Relaxed crystal structures

Li3Bi (Fm-3m), relaxed in HSE06:
{"group": "Fm-3m", "cell": {"a": 6.663}, "sites": [["Li", "4a", 0, 0, 0], ["Li", "8c", 0.25, 0.25, 0.25], ["Bi", "4b", 0.5, 0.5, 0.5]]}

Li3Sb (Fm-3m), relaxed in HSE06:
{"group": "Fm-3m", "cell": {"a": 6.517}, "sites": [["Li", "4a", 0, 0, 0], ["Li", "8c", 0.25, 0.25, 0.25], ["Sb", "4b", 0.5, 0.5, 0.5]]}

LaH3 (Fm-3m), relaxed in HSE06:
{"group": "Fm-3m", "cell": {"a": 5.555}, "sites": [["H", "4a", 0, 0, 0], ["H", "8c", 0.25, 0.25, 0.25], ["La", "4b", 0.5, 0.5, 0.5]]}

Li2TlSb (Fm-3m), relaxed in HSE06:
{"group": "Fm-3m", "cell": {"a": 7.047}, "sites": [["Tl", "4a", 0, 0, 0], ["Li", "8c", 0.25, 0.25, 0.25], ["Sb", "4b", 0.5, 0.5, 0.5]]}

Na2TlSb (Fm-3m), relaxed in HSE06:
{"group": "Fm-3m", "cell": {"a": 7.56}, "sites": [["Tl", "4a", 0, 0, 0], ["Na", "8c", 0.25, 0.25, 0.25], ["Sb", "4b", 0.5, 0.5, 0.5]]}

K2TlSb (Fm-3m), relaxed in HSE06:
{"group": "Fm-3m", "cell": {"a": 8.306}, "sites": [["Tl", "4a", 0, 0, 0], ["K", "8c", 0.25, 0.25, 0.25], ["Sb", "4b", 0.5, 0.5, 0.5]]}

Sr2AuSb (Fm-3m), relaxed in HSE06:
{"group": "Fm-3m", "cell": {"a": 7.906}, "sites": [["Au", "4a", 0, 0, 0], ["Sr", "8c", 0.25, 0.25, 0.25], ["Sb", "4b", 0.5, 0.5, 0.5]]}

Ba2AgSb (Fm-3m), relaxed in HSE06:
{"group": "Fm-3m", "cell": {"a": 8.351}, "sites": [["Ag", "4a", 0, 0, 0], ["Ba", "8c", 0.25, 0.25, 0.25], ["Sb", "4b", 0.5, 0.5, 0.5]]}

Ba2PtTe (Fm-3m), relaxed in r2SCAN:
{"group": "Fm-3m", "cell": {"a": 8.104}, "sites": [["Pt", "4a", 0, 0, 0], ["Ba", "8c", 0.25, 0.25, 0.25], ["Te", "4b", 0.5, 0.5, 0.5]]}

Ba2AuSb (Fm-3m), relaxed in HSE06:
{"group": "Fm-3m", "cell": {"a": 8.279}, "sites": [["Au", "4a", 0, 0, 0], ["Ba", "8c", 0.25, 0.25, 0.25], ["Sb", "4b", 0.5, 0.5, 0.5]]}

HeCa2Si (Fm-3m), relaxed in HSE06:
{"group": "Fm-3m", "cell": {"a": 7.259}, "sites": [["He", "4a", 0, 0, 0], ["Ca", "8c", 0.25, 0.25, 0.25], ["Si", "4b", 0.5, 0.5, 0.5]]}

Ba2HgSn (Fm-3m), relaxed in r2SCAN:
{"group": "Fm-3m", "cell": {"a": 8.446}, "sites": [["Hg", "4a", 0, 0, 0], ["Ba", "8c", 0.25, 0.25, 0.25], ["Sn", "4b", 0.5, 0.5, 0.5]]}
